Relaxed surfaces of LaCu4P3 (P4/nmm)

Miller indices refer to the conventional cell with roughly a = 5.8 Å, c = 7.4 Å. A slab's termination, or an adsorbate's site, needn't be the most stable one. Unless it was free, the lattice is the bulk crystal's, which may come from another functional.

A (112) slab (32 Cu, 8 La and 24 P atoms), relaxed in RPBE with the first 28 atoms held:
64
Lattice="8.2936 0 0 0 11.1557 0 0 0 25.8849" pbc="T T F"
P 2.073 2.676 11.024
P 6.22 2.676 11.024
Cu 4.147 8.474 11.02
Cu 0 8.227 11.243
La 0 0.252 11.429
P 0 5.805 11.402
La 4.147 0.48 11.683
P 4.147 6.081 11.709
Cu 4.147 3.66 11.869
Cu 0 3.413 12.091
P 2.073 9.211 12.088
P 6.22 9.211 12.088
Cu 1.907 6.809 12.518
Cu 6.386 6.809 12.518
Cu 1.907 1.995 13.367
Cu 6.386 1.995 13.367
Cu 0 5.391 13.794
P 2.073 10.749 13.797
P 6.22 10.749 13.797
Cu 4.147 5.144 14.016
P 4.147 2.722 14.176
La 4.147 8.324 14.202
P 0 2.999 14.483
La 0 8.552 14.456
Cu 0 0.577 14.642
Cu 4.147 0.33 14.865
P 2.073 6.128 14.861
P 6.22 6.128 14.861
P 2.081 5.579 7.975
P 6.213 5.579 7.975
Cu 0 6.622 7.998
Cu 4.147 6.628 8.015
Cu 2.066 7.918 8.395
Cu 6.227 7.918 8.395
Cu 0 0.102 8.6
P 4.147 9.014 8.621
Cu 4.147 0.194 8.684
La 4.147 3.604 8.855
P 0 8.947 8.879
La 0 3.668 8.994
P 2.073 1.237 9.17
P 6.221 1.237 9.17
Cu 2.181 10.005 9.729
Cu 6.112 10.005 9.729
Cu 2.215 5.776 10.282
Cu 6.078 5.776 10.282
Cu 2.215 3.028 15.602
Cu 6.078 3.028 15.602
Cu 2.181 9.954 16.155
Cu 6.112 9.954 16.155
P 2.073 7.567 16.715
P 6.221 7.567 16.715
La 0 5.136 16.89
La 4.147 5.2 17.03
P 0 11.013 17.006
Cu 4.147 8.61 17.201
Cu 0 8.702 17.285
P 4.147 10.945 17.264
Cu 2.066 0.886 17.49
Cu 6.227 0.886 17.49
Cu 0 2.182 17.887
Cu 4.147 2.176 17.869
P 2.081 3.224 17.91
P 6.213 3.224 17.91

A (112) slab with H added as an adsorbate (32 Cu, 1 H, 8 La and 24 P atoms), relaxed in RPBE with the first 32 atoms held:
65
Lattice="8.2936 0 0 0 11.1557 0 0 0 25.8849" pbc="T T F"
P 2.081 5.579 6.725
P 6.213 5.579 6.725
Cu 0 6.622 6.748
Cu 4.147 6.628 6.765
Cu 2.066 7.918 7.145
Cu 6.227 7.918 7.145
Cu 0 0.102 7.35
Cu 4.147 0.194 7.434
P 4.147 9.014 7.371
La 4.147 3.604 7.605
P 0 8.947 7.629
La 0 3.668 7.744
P 2.073 1.237 7.92
P 6.221 1.237 7.92
Cu 2.181 10.005 8.479
Cu 6.112 10.005 8.479
Cu 2.215 5.776 9.032
Cu 6.078 5.776 9.032
P 2.073 2.676 9.774
P 6.22 2.676 9.774
Cu 4.147 8.474 9.77
Cu 0 8.227 9.993
La 0 0.252 10.179
P 0 5.805 10.152
La 4.147 0.48 10.433
P 4.147 6.081 10.459
Cu 4.147 3.66 10.619
Cu 0 3.413 10.841
P 2.073 9.211 10.838
P 6.22 9.211 10.838
Cu 1.907 6.809 11.268
Cu 6.386 6.809 11.268
Cu 6.335 1.982 12.082
Cu 1.945 1.929 12.192
Cu 0.049 5.357 12.529
P 2.068 10.698 12.59
P 6.217 10.728 12.581
Cu 3.998 5.24 12.658
P 4.144 2.872 12.932
La 4.126 8.433 12.962
P 8.247 3.01 13.157
La 0.022 8.579 13.157
Cu 0.007 0.614 13.526
P 6.197 6.206 13.642
P 2.026 6.286 13.635
Cu 4.095 0.542 13.674
Cu 2.118 3.767 13.982
Cu 6.104 3.051 14.332
Cu 6.065 9.974 14.969
P 6.176 7.636 15.482
Cu 2.048 1.03 15.739
La 8.275 5.299 15.718
La 4.088 5.335 15.781
P 8.257 11.011 15.786
P 4.09 11.012 15.942
Cu 4.134 8.591 16.184
Cu 8.173 8.593 16.222
Cu 6.198 0.889 16.348
P 2.05 3.277 16.315
Cu 1.999 9.818 16.271
Cu 4.125 2.245 16.429
Cu 8.263 2.238 16.42
P 6.187 3.287 16.635
P 2.028 7.548 16.827
H 2.037 7.729 18.257

A (112) slab with H added as an adsorbate (32 Cu, 1 H, 8 La and 24 P atoms), relaxed in RPBE with the first 32 atoms held:
65
Lattice="8.2936 0 0 0 11.1557 0 0 0 25.8849" pbc="T T F"
P 2.081 5.579 6.725
P 6.213 5.579 6.725
Cu 0 6.622 6.748
Cu 4.147 6.628 6.765
Cu 2.066 7.918 7.145
Cu 6.227 7.918 7.145
Cu 0 0.102 7.35
Cu 4.147 0.194 7.434
P 4.147 9.014 7.371
La 4.147 3.604 7.605
P 0 8.947 7.629
La 0 3.668 7.744
P 2.073 1.237 7.92
P 6.221 1.237 7.92
Cu 2.181 10.005 8.479
Cu 6.112 10.005 8.479
Cu 2.215 5.776 9.032
Cu 6.078 5.776 9.032
P 2.073 2.676 9.774
P 6.22 2.676 9.774
Cu 4.147 8.474 9.77
Cu 0 8.227 9.993
La 0 0.252 10.179
P 0 5.805 10.152
La 4.147 0.48 10.433
P 4.147 6.081 10.459
Cu 4.147 3.66 10.619
Cu 0 3.413 10.841
P 2.073 9.211 10.838
P 6.22 9.211 10.838
Cu 1.907 6.809 11.268
Cu 6.386 6.809 11.268
Cu 1.902 1.969 12.141
Cu 6.391 1.969 12.141
Cu 0 5.358 12.495
P 2.068 10.73 12.576
P 6.225 10.73 12.576
Cu 4.146 5.178 12.782
P 4.147 2.785 12.876
La 4.147 8.369 12.977
La 0 8.532 13.056
P 0 3.034 13.194
Cu -0.001 0.604 13.559
P 2.047 6.155 13.589
P 6.246 6.155 13.589
Cu 4.147 0.464 13.744
Cu 6.004 3.366 14.248
Cu 2.29 3.363 14.25
Cu 2.203 9.969 14.918
Cu 6.089 9.969 14.917
P 2.036 7.626 15.353
P 6.258 7.626 15.354
La 0 5.238 15.638
P 0 11.073 15.84
Cu -0.001 8.769 15.935
La 4.146 5.496 16.024
P 4.147 10.982 16.046
Cu 2.08 0.985 16.138
Cu 6.214 0.985 16.136
Cu 4.146 8.643 16.314
Cu 4.147 2.29 16.492
Cu 0 2.259 16.59
P 2.083 3.323 16.579
P 6.21 3.323 16.577
H 4.146 7.461 17.439

A (112) slab with O added as an adsorbate (32 Cu, 8 La, 1 O and 24 P atoms), relaxed in RPBE with the first 32 atoms held:
65
Lattice="8.2936 0 0 0 11.1557 0 0 0 25.8849" pbc="T T F"
P 2.081 5.579 6.725
P 6.213 5.579 6.725
Cu 0 6.622 6.748
Cu 4.147 6.628 6.765
Cu 2.066 7.918 7.145
Cu 6.227 7.918 7.145
Cu 0 0.102 7.35
Cu 4.147 0.194 7.434
P 4.147 9.014 7.371
La 4.147 3.604 7.605
P 0 8.947 7.629
La 0 3.668 7.744
P 2.073 1.237 7.92
P 6.221 1.237 7.92
Cu 2.181 10.005 8.479
Cu 6.112 10.005 8.479
Cu 2.215 5.776 9.032
Cu 6.078 5.776 9.032
P 2.073 2.676 9.774
P 6.22 2.676 9.774
Cu 4.147 8.474 9.77
Cu 0 8.227 9.993
La 0 0.252 10.179
P 0 5.805 10.152
La 4.147 0.48 10.433
P 4.147 6.081 10.459
Cu 4.147 3.66 10.619
Cu 0 3.413 10.841
P 2.073 9.211 10.838
P 6.22 9.211 10.838
Cu 1.907 6.809 11.268
Cu 6.386 6.809 11.268
Cu 1.935 1.971 12.154
Cu 6.37 1.971 12.154
Cu 8.281 5.348 12.552
P 2.065 10.739 12.582
P 6.223 10.75 12.559
Cu 4.113 5.199 12.729
P 4.147 2.802 12.9
La 4.139 8.372 12.911
La 0.002 8.517 13.057
P 0.015 2.984 13.161
Cu 8.276 0.593 13.622
P 2.061 6.174 13.646
P 6.219 6.184 13.64
Cu 4.137 0.52 13.792
Cu 6.11 3.738 14.014
Cu 2.204 3.636 14.139
Cu 6.145 10.038 14.825
Cu 2.136 9.982 14.87
P 6.231 7.694 15.428
P 2.075 7.613 15.49
La 8.247 5.291 15.812
Cu 4.145 8.679 15.913
P 0.019 11.011 15.91
La 4.217 5.343 15.954
Cu 0.015 8.714 15.972
P 4.147 10.976 16.079
Cu 2.085 0.924 16.231
P 6.228 3.175 16.297
Cu 0.014 2.21 16.364
Cu 4.162 2.205 16.358
Cu 6.24 0.786 16.463
P 2.097 3.306 16.486
O 6.227 4.635 17.159

A (112) slab with O added as an adsorbate (32 Cu, 8 La, 1 O and 24 P atoms), relaxed in RPBE with the first 32 atoms held:
65
Lattice="8.2936 0 0 0 11.1557 0 0 0 25.8849" pbc="T T F"
P 2.081 5.579 6.725
P 6.213 5.579 6.725
Cu 0 6.622 6.748
Cu 4.147 6.628 6.765
Cu 2.066 7.918 7.145
Cu 6.227 7.918 7.145
Cu 0 0.102 7.35
Cu 4.147 0.194 7.434
P 4.147 9.014 7.371
La 4.147 3.604 7.605
P 0 8.947 7.629
La 0 3.668 7.744
P 2.073 1.237 7.92
P 6.221 1.237 7.92
Cu 2.181 10.005 8.479
Cu 6.112 10.005 8.479
Cu 2.215 5.776 9.032
Cu 6.078 5.776 9.032
P 2.073 2.676 9.774
P 6.22 2.676 9.774
Cu 4.147 8.474 9.77
Cu 0 8.227 9.993
La 0 0.252 10.179
P 0 5.805 10.152
La 4.147 0.48 10.433
P 4.147 6.081 10.459
Cu 4.147 3.66 10.619
Cu 0 3.413 10.841
P 2.073 9.211 10.838
P 6.22 9.211 10.838
Cu 1.907 6.809 11.268
Cu 6.386 6.809 11.268
Cu 1.929 1.995 12.099
Cu 6.359 1.976 12.112
Cu 8.291 5.358 12.534
P 2.101 10.739 12.544
P 6.259 10.743 12.575
Cu 4.19 5.246 12.683
La 4.169 8.398 12.916
P 4.105 2.897 12.994
La 8.291 8.522 13.06
P 8.283 3.045 13.204
Cu 0.047 0.62 13.558
P 2.069 6.238 13.599
P 6.24 6.203 13.666
Cu 4.376 0.662 13.864
Cu 6.114 3.059 14.346
Cu 2.124 2.932 14.4
Cu 2.165 10.158 14.827
Cu 6.171 9.991 14.889
P 6.229 7.635 15.467
P 2.064 7.66 15.456
La 0.058 5.187 15.725
La 4.05 5.228 15.81
Cu 4.134 8.697 15.859
Cu 0.01 8.778 15.906
P 8.286 11.07 15.851
P 4.139 10.986 16.084
Cu 6.202 0.952 16.192
Cu 2.055 0.908 16.374
O 2.034 6.505 16.645
Cu 4.146 2.209 16.686
Cu 8.257 2.212 16.698
P 2.061 3.205 16.709
P 6.198 3.296 16.657

A (112) slab (32 Cu, 8 La and 24 P atoms), relaxed in RPBE with the first 32 atoms held:
64
Lattice="8.2936 0 0 0 11.1557 0 0 0 25.8849" pbc="T T F"
P 2.081 5.579 6.725
P 6.213 5.579 6.725
Cu 0 6.622 6.748
Cu 4.147 6.628 6.765
Cu 2.066 7.918 7.145
Cu 6.227 7.918 7.145
Cu 0 0.102 7.35
Cu 4.147 0.194 7.434
P 4.147 9.014 7.371
La 4.147 3.604 7.605
P 0 8.947 7.629
La 0 3.668 7.744
P 2.073 1.237 7.92
P 6.221 1.237 7.92
Cu 2.181 10.005 8.479
Cu 6.112 10.005 8.479
Cu 2.215 5.776 9.032
Cu 6.078 5.776 9.032
P 2.073 2.676 9.774
P 6.22 2.676 9.774
Cu 4.147 8.474 9.77
Cu 0 8.227 9.993
La 0 0.252 10.179
P 0 5.805 10.152
La 4.147 0.48 10.433
P 4.147 6.081 10.459
Cu 4.147 3.66 10.619
Cu 0 3.413 10.841
P 2.073 9.211 10.838
P 6.22 9.211 10.838
Cu 1.907 6.809 11.268
Cu 6.386 6.809 11.268
Cu 1.924 1.971 12.099
Cu 6.37 1.969 12.1
Cu 0.001 5.367 12.508
Cu 4.147 5.234 12.65
P 2.075 10.743 12.576
P 6.222 10.742 12.577
La 4.147 8.381 12.923
P 4.145 2.872 13.008
La 0.001 8.523 13.064
P 0 3.034 13.197
Cu 0.004 0.591 13.623
P 2.063 6.185 13.631
P 6.231 6.184 13.631
Cu 4.151 0.489 13.808
Cu 2.144 2.931 14.377
Cu 6.146 2.941 14.373
Cu 2.141 9.985 14.888
Cu 6.153 9.98 14.888
P 2.066 7.613 15.459
P 6.226 7.611 15.459
La 8.292 5.154 15.625
La 4.146 5.175 15.685
Cu 4.146 8.628 15.93
P -0.001 11.001 15.914
Cu 8.292 8.688 15.975
P 4.145 10.943 16.103
Cu 2.073 0.892 16.277
Cu 6.218 0.895 16.266
Cu 4.145 2.191 16.662
Cu 8.292 2.193 16.669
P 2.076 3.246 16.672
P 6.215 3.246 16.669

A (112) slab (32 Cu, 8 La and 24 P atoms), relaxed in r2SCAN with the first 32 atoms held:
64
Lattice="8.2015 0 0 0 10.9868 0 0 0 25.709" pbc="T T F"
P 2.059 5.46 6.723
P 6.143 5.46 6.723
Cu 0 6.487 6.77
Cu 4.101 6.493 6.776
Cu 2.044 7.736 7.147
Cu 6.157 7.736 7.147
Cu 0 0.028 7.347
P 4.101 8.81 7.337
Cu 4.101 0.116 7.435
La 4.101 3.484 7.555
P 0 8.74 7.613
La 0 3.54 7.699
P 2.054 1.132 7.887
P 6.148 1.132 7.887
Cu 2.171 9.779 8.434
Cu 6.03 9.779 8.434
Cu 2.196 5.62 8.998
Cu 6.006 5.62 8.998
P 2.05 2.563 9.728
P 6.151 2.563 9.728
Cu 4.101 8.275 9.693
Cu 0 7.996 9.942
La 0 0.151 10.103
P 0 5.622 10.078
La 4.101 0.394 10.377
P 4.101 5.91 10.402
Cu 4.101 3.536 10.539
Cu 0 3.256 10.787
P 2.05 8.969 10.752
P 6.151 8.969 10.752
Cu 1.863 6.605 11.182
Cu 6.338 6.605 11.182
Cu 1.889 1.842 12.005
Cu 6.313 1.842 12.005
Cu 0 5.179 12.405
P 2.051 10.478 12.489
P 6.15 10.478 12.489
Cu 4.101 5.033 12.553
La 4.101 8.129 12.806
P 4.101 2.718 12.91
La 0 8.289 12.964
P 0 2.882 13.093
Cu 0 0.489 13.439
P 2.036 5.958 13.5
P 6.166 5.958 13.5
Cu 4.101 0.36 13.669
Cu 2.115 2.749 14.236
Cu 6.087 2.749 14.236
Cu 2.132 9.69 14.774
Cu 6.069 9.69 14.774
P 2.046 7.366 15.315
P 6.156 7.366 15.315
La 0 4.942 15.505
La 4.101 4.946 15.546
P 0 10.71 15.696
Cu 0 8.432 15.792
Cu 4.101 8.36 15.753
P 4.101 10.642 15.923
Cu 2.05 0.73 16.102
Cu 6.152 0.73 16.102
Cu 0 1.988 16.473
Cu 4.101 1.979 16.487
P 2.055 3.016 16.503
P 6.147 3.016 16.503

A (112) slab with H2O added as an adsorbate (32 Cu, 2 H, 8 La, 1 O and 24 P atoms), relaxed in r2SCAN with the first 32 atoms held:
67
Lattice="8.2015 0 0 0 10.9868 0 0 0 25.709" pbc="T T F"
P 2.059 5.46 6.723
P 6.143 5.46 6.723
Cu 0 6.487 6.77
Cu 4.101 6.493 6.776
Cu 2.044 7.736 7.147
Cu 6.157 7.736 7.147
Cu 0 0.028 7.347
P 4.101 8.81 7.337
Cu 4.101 0.116 7.435
La 4.101 3.484 7.555
P 0 8.74 7.613
La 0 3.54 7.699
P 2.054 1.132 7.887
P 6.148 1.132 7.887
Cu 2.171 9.779 8.434
Cu 6.03 9.779 8.434
Cu 2.196 5.62 8.998
Cu 6.006 5.62 8.998
P 2.05 2.563 9.728
P 6.151 2.563 9.728
Cu 4.101 8.275 9.693
Cu 0 7.996 9.942
La 0 0.151 10.103
P 0 5.622 10.078
La 4.101 0.394 10.377
P 4.101 5.91 10.402
Cu 4.101 3.536 10.539
Cu 0 3.256 10.787
P 2.05 8.969 10.752
P 6.151 8.969 10.752
Cu 1.863 6.605 11.182
Cu 6.338 6.605 11.182
Cu 1.884 1.841 12.013
Cu 6.317 1.841 12.013
Cu 0 5.181 12.401
P 2.05 10.477 12.487
P 6.152 10.477 12.487
Cu 4.101 5.028 12.559
La 4.101 8.127 12.806
P 4.101 2.708 12.889
La 0 8.285 12.961
P 0 2.881 13.096
Cu 0 0.487 13.443
P 2.039 5.958 13.502
P 6.162 5.958 13.502
Cu 4.101 0.37 13.663
Cu 2.139 2.776 14.237
Cu 6.063 2.776 14.237
Cu 2.13 9.696 14.76
Cu 6.072 9.696 14.76
P 2.041 7.376 15.31
P 6.161 7.376 15.31
La 0 4.944 15.494
La 4.101 4.999 15.62
Cu 4.101 8.373 15.748
P 0 10.711 15.702
Cu 0 8.436 15.791
P 4.101 10.646 15.914
Cu 2.047 0.731 16.096
Cu 6.155 0.731 16.096
Cu 4.101 1.983 16.425
Cu 0 1.985 16.472
P 2.048 3.016 16.509
P 6.154 3.016 16.509
O 4.101 5.19 18.266
H 3.338 4.626 18.463
H 4.863 4.626 18.463

A (112) slab with NH3 added as an adsorbate (32 Cu, 3 H, 8 La, 1 N and 24 P atoms), relaxed in r2SCAN with the first 32 atoms held:
68
Lattice="8.2015 0 0 0 10.9868 0 0 0 25.709" pbc="T T F"
P 2.059 5.46 6.723
P 6.143 5.46 6.723
Cu 0 6.487 6.77
Cu 4.101 6.493 6.776
Cu 2.044 7.736 7.147
Cu 6.157 7.736 7.147
Cu 0 0.028 7.347
P 4.101 8.81 7.337
Cu 4.101 0.116 7.435
La 4.101 3.484 7.555
P 0 8.74 7.613
La 0 3.54 7.699
P 2.054 1.132 7.887
P 6.148 1.132 7.887
Cu 2.171 9.779 8.434
Cu 6.03 9.779 8.434
Cu 2.196 5.62 8.998
Cu 6.006 5.62 8.998
P 2.05 2.563 9.728
P 6.151 2.563 9.728
Cu 4.101 8.275 9.693
Cu 0 7.996 9.942
La 0 0.151 10.103
P 0 5.622 10.078
La 4.101 0.394 10.377
P 4.101 5.91 10.402
Cu 4.101 3.536 10.539
Cu 0 3.256 10.787
P 2.05 8.969 10.752
P 6.151 8.969 10.752
Cu 1.863 6.605 11.182
Cu 6.338 6.605 11.182
Cu 1.885 1.844 12.014
Cu 6.317 1.845 12.014
Cu 0 5.18 12.399
P 2.049 10.48 12.486
P 6.151 10.48 12.486
Cu 4.101 5.026 12.562
La 4.101 8.126 12.804
P 4.101 2.703 12.885
La 0 8.285 12.958
P 0 2.881 13.097
Cu 8.201 0.486 13.451
P 2.039 5.961 13.503
P 6.162 5.961 13.503
Cu 4.099 0.371 13.675
Cu 2.142 2.779 14.239
Cu 6.06 2.779 14.239
Cu 2.128 9.709 14.754
Cu 6.073 9.71 14.753
P 2.039 7.389 15.307
P 6.162 7.389 15.307
La 0 4.941 15.488
La 4.101 5.002 15.635
Cu 4.101 8.386 15.741
P 0 10.717 15.718
Cu 0 8.445 15.79
P 4.101 10.653 15.933
Cu 2.05 0.745 16.092
Cu 6.152 0.745 16.093
Cu 0 1.994 16.48
Cu 4.101 1.995 16.456
P 2.05 3.029 16.512
P 6.152 3.029 16.512
N 4.104 5.753 18.228
H 3.29 6.296 18.497
H 4.923 6.29 18.492
H 4.103 4.902 18.78

A (112) slab with NH3 added as an adsorbate (32 Cu, 3 H, 8 La, 1 N and 24 P atoms), relaxed in r2SCAN with the first 32 atoms held:
68
Lattice="8.2015 0 0 0 10.9868 0 0 0 25.709" pbc="T T F"
P 2.059 5.46 6.723
P 6.143 5.46 6.723
Cu 0 6.487 6.77
Cu 4.101 6.493 6.776
Cu 2.044 7.736 7.147
Cu 6.157 7.736 7.147
Cu 0 0.028 7.347
P 4.101 8.81 7.337
Cu 4.101 0.116 7.435
La 4.101 3.484 7.555
P 0 8.74 7.613
La 0 3.54 7.699
P 2.054 1.132 7.887
P 6.148 1.132 7.887
Cu 2.171 9.779 8.434
Cu 6.03 9.779 8.434
Cu 2.196 5.62 8.998
Cu 6.006 5.62 8.998
P 2.05 2.563 9.728
P 6.151 2.563 9.728
Cu 4.101 8.275 9.693
Cu 0 7.996 9.942
La 0 0.151 10.103
P 0 5.622 10.078
La 4.101 0.394 10.377
P 4.101 5.91 10.402
Cu 4.101 3.536 10.539
Cu 0 3.256 10.787
P 2.05 8.969 10.752
P 6.151 8.969 10.752
Cu 1.863 6.605 11.182
Cu 6.338 6.605 11.182
Cu 1.894 1.841 11.996
Cu 6.309 1.84 11.996
Cu 0.001 5.189 12.393
Cu 4.102 5.021 12.546
P 2.06 10.462 12.496
P 6.142 10.462 12.496
La 4.101 8.115 12.805
P 4.101 2.701 12.915
La 0 8.303 13.026
P 0 2.889 13.086
Cu 0.001 0.509 13.331
P 2.037 5.94 13.482
P 6.166 5.94 13.482
Cu 4.101 0.326 13.696
Cu 2.115 2.705 14.241
Cu 6.087 2.705 14.241
Cu 2.136 9.63 14.823
Cu 6.067 9.63 14.821
P 2.046 7.314 15.303
P 6.155 7.314 15.303
La 0.001 4.899 15.473
La 4.102 4.902 15.516
P 0.001 10.723 15.537
Cu 4.102 8.301 15.762
Cu 0 8.375 15.955
P 4.102 10.591 15.962
Cu 2.054 0.696 16.09
Cu 6.15 0.696 16.09
Cu 0.001 1.95 16.44
Cu 4.102 1.945 16.496
P 2.055 2.984 16.508
P 6.15 2.984 16.508
N 8.199 8.539 18.051
H 0.801 9.108 18.295
H 7.375 9.077 18.299
H 0.015 7.711 18.636
